Relaxed point defects in Sc2Te5O13 (P-1)

Each is one defect in a periodic cell, named by the atoms that it adds and removes. Nearby atoms may have rearranged, and its site needn't be the most stable one. Unless it was free, the lattice is the bulk crystal's, which may come from another functional.

Te in place of one O atom (O77Sc12Te31, charge +3, atomic moments summing to 0.7 μB), loosely relaxed in r2SCAN+rVV10:
120
Lattice="-8.9409 -8.2019 -0.006 7.26 0.4772 10.3463 -10.852 8.2041 -0.0161" pbc="T T T"
O -2.938 1.439 0.085
O -16.17 1.467 0.087
O -9.53 1.491 0.099
Te -13.567 5.075 0.27
Te -7.044 5.075 0.289
Te -9.338 -3.015 0.418
O -7.802 -5.503 0.505
O -12 2.722 0.47
O -5.43 2.684 0.466
O -14.079 -0.015 0.878
O -7.417 0.083 0.907
O -0.832 0.064 0.901
Te -10.077 7.113 0.911
Te -5.872 -1.113 1.004
Te -12.526 -1.141 1.061
O -11.992 -4.142 1.173
O -5.361 -4.114 1.189
O -9.583 4.122 1.166
O -11.507 0.238 1.848
O -18.084 0.227 1.861
O -4.865 0.214 1.904
Sc -15.891 0.427 1.943
Sc -9.295 0.514 1.932
Sc -2.669 0.45 1.975
O -9.213 -1.636 2.239
O -14.366 2.217 2.171
O -10.18 -5.931 2.292
O -2.526 -1.676 2.288
O -7.798 2.326 2.266
O -6.945 6.492 2.365
Sc -8.089 -5.997 2.518
Sc -12.296 2.208 2.507
Sc -5.739 2.246 2.462
O -13.087 -1.737 2.918
O -6.504 -1.657 2.922
O -6.024 -6.052 2.981
Te -4.674 -4.739 2.966
O -8.203 -4.026 3.008
O -3.72 2.128 3.024
O -10.269 2.165 2.976
Te -8.995 3.553 3.049
Te -2.423 3.499 3.095
O -12.298 4.145 3.119
O -5.745 4.141 3.139
O -10.67 6.457 3.161
Te -8.156 -2.279 3.703
Te -1.538 -2.289 3.779
Te -5.798 5.932 3.761
O -15.113 0.081 3.936
O -8.591 0.134 3.973
O -1.975 0.109 3.992
O -6.113 1.31 4.466
O -12.66 1.374 4.458
O 0.468 1.409 4.525
Te 1.684 -0.76 4.802
O -4.143 -5.458 4.88
Te -11.299 -0.555 4.913
Te -4.913 -0.29 4.86
O -8.414 2.841 4.917
O -1.912 2.813 4.961
O -8.314 5.844 5.33
Te -5.675 -3.18 5.381
O -10.512 -2.259 5.362
Te -14.29 1.028 5.369
Te -7.877 1.095 5.431
Te -1.2 1.086 5.414
O -12.922 -0.897 5.844
O 0.149 -0.969 5.87
O -6.45 -0.742 5.922
O 2.494 0.331 6.345
O -10.485 0.443 6.318
O -3.97 0.43 6.293
Te -6.786 -5.922 6.477
Te -11.13 2.826 6.615
Te -4.457 2.834 6.63
O -6.627 -3.399 7.046
Te -9.945 -2.983 7.22
Te -7.64 5.149 7.231
O -1.875 -6.093 7.341
O -0.647 -3.624 7.311
O -2.161 -1.513 7.317
O -4.541 4.596 7.253
O -6.463 6.617 7.305
Te -3.171 -3.083 7.426
O -8.704 -1.578 7.393
O -6.107 2.233 7.385
O 0.531 2.172 7.393
Sc -4.366 6.529 7.8
O -5.621 -6.112 7.941
Sc -0.126 -1.639 7.88
O 1.892 -1.972 8.03
O -4.544 -1.869 7.993
O -11.228 -1.835 7.998
Sc -6.619 -1.461 7.999
O -3.364 2.189 8.033
O -10.024 2.251 8.042
Sc -3.247 0.04 8.384
Sc -9.809 0.067 8.358
Sc 3.436 -0.005 8.45
O 5.58 0.243 8.511
O -1.033 0.282 8.489
O -7.71 0.388 8.457
O -7.06 4.596 9.098
O -0.464 4.598 9.116
O -2.833 -3.629 9.214
O -5.22 0.28 9.24
Te -2.408 -6.625 9.412
O -11.661 0.383 9.447
O 1.528 0.375 9.4
Te -6.615 1.631 9.354
Te -0.02 1.578 9.389
O -4.659 6 9.827
O -7.051 -2.192 9.867
O -0.44 -2.165 9.926
Te -5.459 -4.613 10.023
Te 1.097 -4.611 10.033
Te -3.097 3.634 10.014
O -9.6 -0.988 10.232
O -2.935 -0.962 10.188
O 3.674 -1.012 10.224

Te in place of one O atom (O77Sc12Te31, charge +1, atomic moments summing to 0.7 μB), loosely relaxed in r2SCAN+rVV10:
120
Lattice="-8.9409 -8.2019 -0.006 7.26 0.4772 10.3463 -10.852 8.2041 -0.0161" pbc="T T T"
O -16.245 1.402 0.038
O -9.566 1.482 0.121
O -2.987 1.464 0.135
Te -13.63 5.088 0.217
Te -7.037 5.088 0.301
Te -9.297 -3.037 0.447
O -7.824 -5.507 0.502
O -12.031 2.722 0.475
O -5.465 2.725 0.498
O -14.1 -0.11 0.832
O -0.907 0.014 0.897
O -7.464 0.07 0.87
Te -12.501 -1.164 1.019
Te -5.897 -1.083 0.982
Te -10.192 7.069 1.002
O -5.359 -4.156 1.111
O -12 -4.117 1.245
O -9.633 4.117 1.186
O -18.153 0.202 1.887
O -11.518 0.221 1.853
Sc -15.939 0.341 1.863
O -4.915 0.263 1.87
Sc -9.302 0.502 1.963
Sc -2.723 0.463 1.981
O -14.37 2.062 2.065
O -10.17 -5.899 2.303
O -2.745 -1.668 2.339
O -7.833 2.323 2.283
O -9.246 -1.629 2.36
O -6.97 6.456 2.382
Sc -8.082 -5.991 2.542
Sc -12.314 2.168 2.488
Sc -5.768 2.249 2.499
O -6.008 -6.092 2.902
Te -4.618 -4.828 2.856
O -13.1 -1.751 2.898
O -6.539 -1.583 2.878
O -10.821 6.423 2.908
O -3.73 2.139 3.042
O -10.304 2.179 2.986
O -8.095 -4.017 3.085
Te -2.426 3.504 3.125
Te -9.016 3.559 3.074
O -12.49 4.118 3.089
O -5.769 4.139 3.148
Te -1.622 -2.292 3.722
Te -8.103 -2.253 3.756
Te -5.793 5.927 3.766
O -15.154 0.035 3.922
O -1.969 0.097 3.977
O -8.606 0.158 4.026
O -12.686 1.313 4.426
O 0.465 1.401 4.489
O -6.205 1.474 4.522
O -4.132 -5.511 4.768
Te -11.315 -0.589 4.912
Te -4.907 -0.245 4.862
O -8.537 2.873 4.941
Te 1.83 -0.603 4.954
O -1.904 2.782 4.985
Te -5.015 -2.988 5.136
Te -14.328 1 5.336
O -8.256 5.886 5.347
O -10.532 -2.294 5.37
Te -1.161 1.053 5.407
Te -7.877 1.135 5.472
O -12.949 -0.934 5.828
O 0.205 -0.944 5.878
O -6.482 -0.642 5.92
O -10.545 0.411 6.334
O -3.966 0.345 6.382
O 2.641 0.37 6.36
Te -6.837 -5.405 6.622
Te -11.094 2.777 6.577
Te -4.394 2.797 6.634
O -4.461 4.569 7.23
Te -7.677 5.15 7.202
O -7.173 -3.671 7.314
O -0.436 -3.667 7.286
Te -10.008 -3.013 7.251
O -6.451 6.57 7.309
O -1.839 -6.072 7.38
O -8.796 -1.577 7.382
O -2.228 -1.636 7.381
O 0.495 2.089 7.352
O -6.028 2.22 7.435
Te -3.262 -3.198 7.517
Sc -0.142 -1.704 7.838
Sc -4.383 6.519 7.794
Sc -6.754 -1.696 7.86
O -5.679 -5.97 8.009
O 1.894 -1.934 8.023
O -9.943 2.207 7.973
O -3.253 2.179 8.002
O -2.324 6.372 8.029
O -4.685 -2.063 8.072
Sc -3.193 0.044 8.403
Sc 3.388 0.049 8.354
Sc -9.814 0.057 8.402
O -7.628 0.284 8.436
O -1.038 0.247 8.474
O 5.545 0.264 8.457
O -7.087 4.569 9.08
O -0.557 4.618 9.163
O -2.805 -3.651 9.346
Te -6.59 1.56 9.342
Te -0.033 1.586 9.331
Te -2.396 -6.639 9.37
O -11.693 0.404 9.417
O -5.071 0.361 9.361
O 1.523 0.417 9.39
O -7.049 -2.219 9.849
O -4.694 5.995 9.815
O -0.418 -2.189 9.908
Te 1.064 -4.657 9.983
Te -3.116 3.628 10.035
Te -5.477 -4.586 10.076
O -9.521 -0.955 10.246
O -2.909 -0.985 10.222
O 3.65 -0.994 10.151

Te in place of one O atom (O77Sc12Te31, charge +5, atomic moments summing to 0.7 μB), loosely relaxed in r2SCAN+rVV10:
120
Lattice="-8.9409 -8.2019 -0.006 7.26 0.4772 10.3463 -10.852 8.2041 -0.0161" pbc="T T T"
O -9.373 1.533 0.041
O -16.151 1.5 0.094
Te -13.652 5.044 0.285
Te -7.05 5.089 0.34
Te -9.31 -3.016 0.387
O -7.796 -5.45 0.537
O -11.932 2.614 0.456
O -5.445 2.692 0.502
Te -5.72 -1.076 0.781
O -7.375 0.177 0.842
O -13.992 0.027 0.92
O -0.846 0.042 0.88
Te -10.089 7.089 0.958
O -5.333 -4.05 1.142
Te -12.519 -1.189 1.119
O -11.945 -4.182 1.161
O -9.599 4.098 1.239
O -18.069 0.219 1.862
O -11.419 0.159 1.855
O -4.85 0.198 1.861
Sc -15.87 0.484 1.944
Sc -2.671 0.492 1.882
Sc -9.216 0.481 1.973
O -8.848 -1.696 2.111
O -14.393 2.26 2.206
O -2.593 -1.638 2.306
O -1.291 2.129 2.267
O -7.812 2.322 2.314
O -6.877 6.538 2.351
Sc -8.114 -6.073 2.495
Sc -12.319 2.141 2.48
Sc -5.74 2.267 2.517
O -6.072 -5.935 2.963
Te -4.693 -4.649 2.964
O -13.055 -1.699 2.985
O 0.124 -1.673 3.006
O -10.286 2.083 3.001
O -3.708 2.137 3.01
O -12.25 4.12 2.997
Te -9.041 3.495 3.13
Te -2.345 3.465 3.085
O -8.644 -4.191 3.162
O -5.744 4.173 3.162
O -6.459 -2.555 3.648
Te -1.506 -2.345 3.687
Te -8.338 -2.455 3.819
Te -5.805 5.949 3.785
O -8.49 0.047 3.904
O -15.191 0.16 3.967
O -2.239 0.124 4.188
O 0.383 1.251 4.406
O -6.05 1.321 4.455
O -12.716 1.429 4.48
Te -4.212 -0.096 4.671
O -4.206 -5.336 4.915
Te 1.757 -0.739 4.898
Te -11.421 -0.537 4.949
O -8.46 2.714 4.975
O -1.872 2.823 5
Te -7.714 1.001 5.345
O -8.26 5.814 5.344
Te -14.378 1.129 5.375
O -10.687 -2.22 5.479
Te -1.083 1.19 5.587
Te -5.531 -2.717 5.679
O 0.139 -1.031 5.838
O -13.038 -0.834 5.875
O -6.414 -1.066 5.969
Te -6.838 -5.779 6.271
O 2.454 0.279 6.414
O -10.616 0.521 6.362
O -3.917 0.516 6.404
O -7.023 -3.673 6.46
Te -11.078 2.651 6.539
Te -4.459 2.868 6.669
O 0.389 2.229 7.02
Te -7.631 5.127 7.225
O -1.885 -6.023 7.335
O -0.775 -3.613 7.257
Te -2.78 -3.351 7.325
Te -10.028 -2.949 7.293
O -4.597 4.626 7.295
O -2.271 -1.542 7.405
O -6.106 2.234 7.396
O -6.535 6.654 7.407
O -4.87 -2.42 7.541
O -8.761 -1.557 7.457
Sc -0.142 -1.598 7.841
Sc -4.425 6.563 7.831
O -5.835 -5.968 7.862
O 1.768 -2.187 8.003
O -10.001 2.271 8.021
Sc -6.714 -1.325 8.084
O -3.391 2.259 8.127
O -2.347 6.412 8.099
Sc -9.83 0.093 8.431
Sc -3.179 0.113 8.422
Sc 3.469 0.176 8.383
O -1.034 0.336 8.491
O 5.575 0.296 8.508
O -7.737 0.449 8.479
O -5.251 0.161 9.118
O -7.093 4.552 9.135
O -2.869 -3.679 9.162
O -0.513 4.602 9.18
Te -6.55 1.634 9.34
Te -2.377 -6.608 9.438
O 1.531 0.328 9.386
O -11.651 0.443 9.457
Te -0.122 1.65 9.481
O -7.06 -2.23 9.868
O -0.447 -2.151 9.852
O -4.778 6.056 9.863
Te -5.495 -4.591 10.009
Te 1.109 -4.583 10.031
Te -3.072 3.688 10.029
O -2.982 -0.997 10.166
O 3.47 -1.027 10.233
O -9.554 -0.966 10.256
O 4.241 1.869 10.321

Te in place of one O atom (O77Sc12Te31, charge -1, atomic moments summing to 0.7 μB), loosely relaxed in r2SCAN+rVV10:
120
Lattice="-8.9409 -8.2019 -0.006 7.26 0.4772 10.3463 -10.852 8.2041 -0.0161" pbc="T T T"
O -16.237 1.444 0.063
O -9.622 1.466 0.07
Te -9.402 -3.119 0.184
O -2.972 1.43 0.174
Te -13.606 5.067 0.231
Te -7.063 5.107 0.329
O -7.824 -5.462 0.513
O -12.05 2.748 0.468
O -5.408 2.727 0.563
O -14.116 -0.088 0.804
O -7.491 0.045 0.887
O -0.895 -0.018 0.874
Te -12.506 -1.135 0.981
Te -5.945 -1.122 1.013
Te -10.136 7.116 0.974
O -5.356 -4.095 1.072
O -11.85 -4.131 1.175
O -9.642 4.09 1.229
O -11.551 0.255 1.829
O -18.126 0.26 1.881
Sc -15.888 0.459 1.912
Sc -9.327 0.479 1.938
O -4.953 0.18 1.964
Sc -2.724 0.442 2.015
O -14.349 2.061 2.119
O -9.521 -1.603 2.287
O -1.216 2.155 2.301
O -7.799 2.324 2.262
O -2.656 -1.701 2.378
O -6.955 6.526 2.375
Sc -12.307 2.17 2.482
Sc -8.065 -5.971 2.551
Sc -5.711 2.194 2.591
O -6.792 -1.864 2.661
O -5.976 -5.955 2.892
Te -4.532 -4.696 2.862
O -13.105 -1.708 2.892
O -10.725 6.465 2.931
O -8.627 -4.047 3.05
O -10.28 2.122 2.988
O -3.668 2.154 3.005
Te -8.993 3.501 3.107
Te -2.308 3.484 3.089
O -12.325 4.117 3.106
O -5.768 4.168 3.12
Te -8.389 -2.257 3.664
Te -1.501 -2.299 3.74
Te -5.789 5.937 3.746
O -8.493 0.129 3.916
O -15.196 0.124 3.974
O -1.921 0.074 4.034
O -12.676 1.326 4.432
O 0.524 1.408 4.506
O -6.119 1.524 4.507
O -4.056 -5.37 4.795
Te -11.374 -0.601 4.924
Te -5.923 -3.293 5
Te 1.874 -0.579 4.95
O -8.532 2.774 4.971
O -1.842 2.777 4.972
Te -4.466 -0.756 5.196
Te -14.332 1.101 5.347
O -10.693 -2.353 5.406
Te -7.7 1.058 5.378
Te -1.107 1.064 5.436
O -8.26 5.884 5.359
O -13.014 -0.895 5.829
O 0.238 -0.914 5.861
O -6.251 -0.791 6.023
O -10.57 0.363 6.338
O 2.664 0.358 6.389
O -3.866 0.538 6.511
Te -11.037 2.778 6.554
Te -4.41 2.765 6.558
Te -6.819 -5.457 6.785
O -4.537 4.576 7.128
O -0.246 -3.627 7.166
Te -3.431 -2.854 7.152
Te -7.714 5.157 7.22
Te -10.086 -3.046 7.266
O -8.819 -1.652 7.306
O -6.467 6.56 7.313
O -1.796 -6.007 7.408
O -2.184 -1.46 7.441
O 0.472 2.034 7.436
O -6.036 2.217 7.412
O -7.158 -3.863 7.745
Sc -0.142 -1.685 7.815
Sc -4.423 6.476 7.765
Sc -6.804 -1.795 7.882
O -9.88 2.183 7.928
O -3.245 2.359 8.005
O -2.359 6.372 8.043
O -4.78 -1.987 8.106
O 1.918 -1.87 8.059
O 3.335 2.125 8.101
Sc -9.81 0.053 8.349
Sc 3.388 -0.002 8.404
O -7.627 0.239 8.421
O 5.58 0.25 8.442
Sc -3.093 0.256 8.491
O -0.989 0.305 8.548
O -2.822 -3.602 8.98
O -7.091 4.57 9.091
O -0.606 4.639 9.193
Te -6.618 1.558 9.312
Te -2.399 -6.631 9.354
O -5.045 0.447 9.406
O -11.651 0.456 9.428
O 1.556 0.462 9.443
Te 0.018 1.633 9.406
O -0.444 -2.216 9.813
O -4.681 5.963 9.799
O -7.068 -2.187 9.923
Te 1.074 -4.619 9.997
Te -3.13 3.662 10.038
Te -5.446 -4.618 10.071
O -2.963 -0.992 10.136
O -9.548 -0.954 10.212
O 3.702 -1.004 10.193

Te in place of one O atom (O77Sc12Te31, charge -3, atomic moments summing to 0.6 μB), loosely relaxed in r2SCAN+rVV10:
120
Lattice="-8.9409 -8.2019 -0.006 7.26 0.4772 10.3463 -10.852 8.2041 -0.0161" pbc="T T T"
Te -9.419 -3.13 0.139
O -16.233 1.456 0.07
O -9.615 1.489 0.104
O -3.012 1.41 0.175
Te -13.625 5.089 0.283
Te -7.046 5.12 0.322
O -7.817 -5.439 0.535
O -12.065 2.748 0.488
O -5.425 2.718 0.557
O -14.111 -0.096 0.8
O -0.861 0.007 0.862
O -7.497 0.072 0.861
Te -12.482 -1.126 0.966
Te -5.971 -1.12 0.988
O -5.357 -4.088 1.105
Te -10.169 7.069 1.124
O -11.861 -4.147 1.174
O -9.667 4.105 1.238
O -11.549 0.266 1.822
O -18.107 0.282 1.9
Sc -15.893 0.469 1.923
O -4.984 0.145 1.989
Sc -2.697 0.416 1.994
Sc -9.315 0.495 1.955
O -14.37 2.027 2.168
O -2.553 -1.702 2.293
O -9.582 -1.567 2.284
O -1.221 2.142 2.298
O -7.8 2.351 2.268
O -6.948 6.521 2.375
O -6.906 -1.961 2.499
Sc -12.329 2.155 2.496
Sc -8.064 -5.977 2.559
Sc -5.715 2.178 2.588
O -5.976 -5.965 2.926
O -13.096 -1.705 2.892
O -10.699 6.472 2.878
Te -4.53 -4.693 2.964
O -10.283 2.126 3.01
O -3.671 2.127 2.996
O -8.693 -4.062 3.071
Te -8.999 3.516 3.132
Te -2.317 3.463 3.085
O -12.409 4.056 3.147
O -5.729 4.162 3.09
Te -8.427 -2.253 3.64
Te -5.775 5.925 3.74
Te -1.655 -2.37 3.852
O -8.404 0.145 3.914
O -15.188 0.076 3.995
O -1.928 0.051 4.021
O -12.656 1.254 4.438
O 0.513 1.401 4.496
O -6.092 1.57 4.532
O -4.02 -5.436 4.829
Te -5.994 -3.253 4.947
Te -11.381 -0.625 4.922
Te 1.887 -0.589 4.95
O -8.519 2.811 4.957
O -1.857 2.754 4.969
Te -4.556 -0.813 5.207
O -10.734 -2.391 5.432
Te -14.314 1.046 5.371
Te -1.12 1.036 5.424
Te -7.656 1.071 5.41
O -8.256 5.877 5.369
O -13.017 -0.929 5.838
O 0.265 -0.881 5.886
O -6.277 -0.579 6.154
O -10.572 0.347 6.321
O 2.708 0.342 6.373
O -3.844 0.561 6.486
Te -11.004 2.785 6.52
Te -4.386 2.743 6.574
Te -6.799 -5.436 6.753
O -0.176 -3.62 7.128
Te -3.497 -2.821 7.066
O -4.497 4.565 7.179
Te -10.094 -3.054 7.272
O -8.826 -1.659 7.293
Te -7.721 5.154 7.251
O -6.458 6.545 7.33
O -1.788 -5.955 7.363
O -2.187 -1.469 7.381
O 0.485 2.049 7.413
O -6.015 2.236 7.443
O -7.122 -3.856 7.738
Sc -0.152 -1.691 7.789
Sc -4.415 6.459 7.803
Sc -6.812 -1.767 7.872
O -9.828 2.198 7.872
O -3.211 2.342 8.019
O -5.582 -6.069 8.062
O -4.782 -1.937 8.133
O 1.919 -1.849 8.068
O -2.355 6.363 8.065
Sc 3.401 0.016 8.4
Sc -9.822 0.062 8.356
Sc -3.104 0.231 8.447
O -7.635 0.256 8.441
O 5.593 0.252 8.423
O -0.992 0.307 8.526
O -2.828 -3.599 8.952
O -7.113 4.59 9.118
O -0.596 4.635 9.195
Te -2.336 -6.634 9.306
O -11.622 0.518 9.309
Te -6.621 1.564 9.33
O -5.034 0.464 9.416
O 1.558 0.488 9.422
Te 0.016 1.648 9.367
O -0.453 -2.221 9.776
O -4.701 5.968 9.837
O -7.042 -2.202 9.913
Te 1.09 -4.591 10.033
Te -5.457 -4.635 10.067
O -2.964 -0.992 10.104
Te -3.143 3.668 10.058
O 3.698 -0.985 10.2
O -9.489 -0.945 10.191

Te in place of one Sc atom (O78Sc11Te31, charge +3), loosely relaxed in r2SCAN+rVV10:
120
Lattice="-8.9409 -8.2019 -0.006 7.26 0.4772 10.3463 -10.852 8.2041 -0.0161" pbc="T T T"
O -3.02 1.448 0.08
O -9.636 1.479 0.13
Te -9.375 -3.065 0.235
O -16.245 1.454 0.213
Te -7.023 5.12 0.255
Te -13.578 5.156 0.287
O -5.457 2.741 0.488
O -12.068 2.822 0.584
O -7.729 -5.343 0.813
O -1.072 -0.087 0.846
O -7.553 -0.017 0.847
O -14.059 0.028 0.897
Te -12.518 -1.123 0.993
Te -5.985 -1.121 0.959
Te -10.373 7.066 0.983
O -11.864 -4.165 1.157
O -5.17 -4.069 1.223
O -9.575 4.119 1.175
O -5.026 0.245 1.845
Sc -2.893 0.323 1.835
O -11.526 0.229 1.879
Sc -9.347 0.458 1.897
O -7.597 -7.804 2.012
Sc -15.846 0.448 2.003
O -9.936 -5.924 2.218
O -7.851 2.238 2.287
O -9.321 -1.711 2.387
O -14.519 2.137 2.356
O -6.956 6.536 2.404
O -3.029 -1.693 2.526
Sc -12.408 2.108 2.517
Sc -5.757 2.209 2.502
Te -8 -5.949 2.645
O -11.104 6.111 2.639
O -6.55 -1.773 2.87
O -13.092 -1.749 2.872
O -3.605 2.096 2.882
O -6.131 -6.061 3.04
O -10.377 2.234 3
Te -2.347 3.488 3.019
Te -8.992 3.517 3.065
O -5.762 4.131 3.095
Te -4.477 -4.602 3.24
O -8.167 -4.21 3.341
O -13.172 4.074 3.25
Te -5.771 5.903 3.741
Te -1.787 -2.278 3.805
Te -8.16 -2.106 3.803
O -1.864 0.037 3.881
O -8.515 0.015 3.991
O -15.201 0.079 4.049
O 0.538 1.448 4.401
O -12.736 1.369 4.475
O -6.115 1.403 4.466
Te -11.339 -0.583 4.93
Te -4.754 -0.573 4.886
O -8.512 2.745 4.935
O -1.872 2.713 4.871
O -4.248 -5.433 5.02
Te 1.942 -0.672 4.959
O -10.58 -2.304 5.342
O -3.958 -2.298 5.3
Te -1.156 1.011 5.339
Te -14.33 1.021 5.44
Te -7.716 1.076 5.424
O -8.208 5.819 5.38
O -12.978 -0.911 5.841
O -6.37 -0.93 5.814
O 0.26 -0.89 5.808
O 2.702 0.346 6.343
O -3.885 0.384 6.269
O -10.539 0.375 6.35
Te -6.74 -5.418 6.576
Te -10.951 2.766 6.613
Te -4.379 2.795 6.577
O -6.784 -3.65 7.201
O -0.122 -3.652 7.215
Te -10.042 -3.032 7.234
Te -3.452 -3.023 7.234
O -2.169 -1.652 7.282
O -8.778 -1.64 7.304
O -4.477 4.548 7.257
Te -7.687 5.163 7.28
O -1.771 -5.973 7.435
O -6.019 2.182 7.37
O 0.547 2.196 7.356
O -6.43 6.552 7.357
Sc -6.742 -1.71 7.8
Sc -0.128 -1.714 7.781
Sc -4.379 6.502 7.787
O -3.234 2.177 7.939
O -5.637 -6.019 7.985
O -4.657 -1.804 7.999
O -9.83 2.171 8.005
O -2.322 6.364 8.029
O 1.943 -1.84 8.065
Sc -3.204 0.049 8.325
Sc -9.814 0.029 8.377
Sc 3.381 0.046 8.383
O -7.609 0.261 8.413
O -1.029 0.272 8.37
O 5.56 0.294 8.391
O -2.834 -3.594 9.099
O -0.502 4.605 9.114
O -7.077 4.625 9.185
Te -2.387 -6.602 9.277
Te -6.595 1.577 9.273
Te -0.036 1.595 9.258
O -11.713 0.428 9.426
O 1.504 0.43 9.39
O -5.044 0.457 9.391
O -7.017 -2.209 9.826
O -0.428 -2.228 9.814
O -4.602 6.089 9.884
Te -5.49 -4.604 10.011
Te -3.148 3.632 10.075
Te 1.23 -4.557 10.191
O -9.507 -0.946 10.192
O -2.903 -0.927 10.176
O 3.714 -0.906 10.255

Te in place of one Sc atom (O78Sc11Te31, charge +1), loosely relaxed in r2SCAN+rVV10:
120
Lattice="-8.9409 -8.2019 -0.006 7.26 0.4772 10.3463 -10.852 8.2041 -0.0161" pbc="T T T"
O -16.203 1.485 0.143
O -9.624 1.458 0.115
O -2.97 1.481 0.167
Te -7.043 5.042 0.238
Te -9.385 -3.089 0.256
Te -13.647 5.073 0.262
O -7.811 -5.38 0.545
O -12.093 2.715 0.501
O -5.479 2.677 0.475
O -14.066 0.041 0.884
O -7.477 0.028 0.933
Te -12.509 -1.105 0.98
Te -5.922 -1.117 0.974
O -0.82 0.071 0.957
Te -10.151 7.045 0.978
O -12.082 -4.069 1.225
O -5.386 -4.096 1.225
O -9.677 4.074 1.206
O -17.947 0.016 1.845
O -11.515 0.226 1.86
O -4.918 0.196 1.872
Sc -15.895 0.395 1.934
Sc -9.347 0.432 1.903
Sc -2.723 0.42 1.95
O -10.222 -5.632 2.303
O -14.449 2.308 2.291
O -7.839 2.328 2.279
O -6.827 6.437 2.296
O -9.287 -1.716 2.377
O -2.653 -1.693 2.37
Sc -12.373 2.195 2.528
Sc -5.782 2.151 2.496
Te -8.185 -5.91 2.598
O -13.044 -1.688 2.932
O -6.508 -1.742 2.931
O -10.715 6.442 2.906
O -6.091 -6.065 3.026
O -10.316 2.092 3.004
O -3.733 2.071 2.977
Te -4.769 -4.683 3.122
Te -9.067 3.5 3.085
Te -2.655 3.601 3.134
O -5.553 4.095 3.141
O -8.029 -4.117 3.202
O -12.346 4.132 3.152
Te -5.729 5.889 3.723
Te -1.501 -2.277 3.752
Te -8.137 -2.14 3.799
O -1.875 0.175 3.93
O -8.526 0.026 3.979
O -15.207 0.088 3.967
O -12.757 1.376 4.455
O -6.135 1.366 4.457
O 0.446 1.609 4.645
Te -11.372 -0.584 4.915
Te -4.753 -0.617 4.912
O -8.495 2.751 4.94
O -4.263 -5.424 4.964
Te 1.84 -0.592 4.963
O -2.014 2.829 4.982
O -10.618 -2.309 5.33
O -8.297 5.885 5.346
O -4.027 -2.34 5.367
Te -14.377 1.043 5.38
Te -7.736 1.054 5.415
Te -1.234 1.131 5.43
O -13 -0.92 5.83
O -6.392 -0.933 5.824
O 0.198 -0.864 5.864
O -10.556 0.363 6.34
O -3.941 0.359 6.314
O 2.659 0.361 6.378
Te -6.716 -5.452 6.61
Te -10.995 2.757 6.583
Te -4.43 2.756 6.556
O -6.741 -3.664 7.201
O -0.189 -3.661 7.201
Te -10.087 -3.05 7.206
Te -3.497 -3.03 7.243
O -4.495 4.533 7.175
Te -7.747 5.17 7.228
O -8.805 -1.672 7.29
O -2.216 -1.653 7.322
O -6.471 6.549 7.32
O -1.78 -6.006 7.415
O -6.067 2.173 7.37
O 0.582 2.22 7.452
Sc -6.763 -1.728 7.794
Sc -0.17 -1.71 7.784
Sc -4.425 6.469 7.781
O -3.287 2.173 7.945
O -5.59 -6.042 8.011
O -4.692 -1.817 8.04
O 1.896 -1.843 8.045
O -9.843 2.173 7.963
O -2.359 6.341 8.014
Sc -9.815 0.02 8.342
Sc -3.215 0.045 8.357
Sc 3.391 0.026 8.386
O -7.624 0.241 8.434
O -1.027 0.275 8.428
O 5.584 0.245 8.465
O -2.89 -3.596 9.139
O -7.171 4.58 9.125
O -0.545 4.553 9.087
Te -2.349 -6.627 9.323
Te -6.627 1.584 9.295
Te -0.021 1.6 9.312
O -11.64 0.445 9.403
O 1.525 0.426 9.431
O -5.062 0.451 9.403
O -7.058 -2.268 9.802
O -0.464 -2.201 9.815
O -4.736 5.948 9.799
Te -3.173 3.6 10.049
Te -5.491 -4.602 10.057
Te 1.15 -4.575 10.066
O -9.534 -1.032 10.142
O 3.657 -0.985 10.214
O -2.93 -0.939 10.212
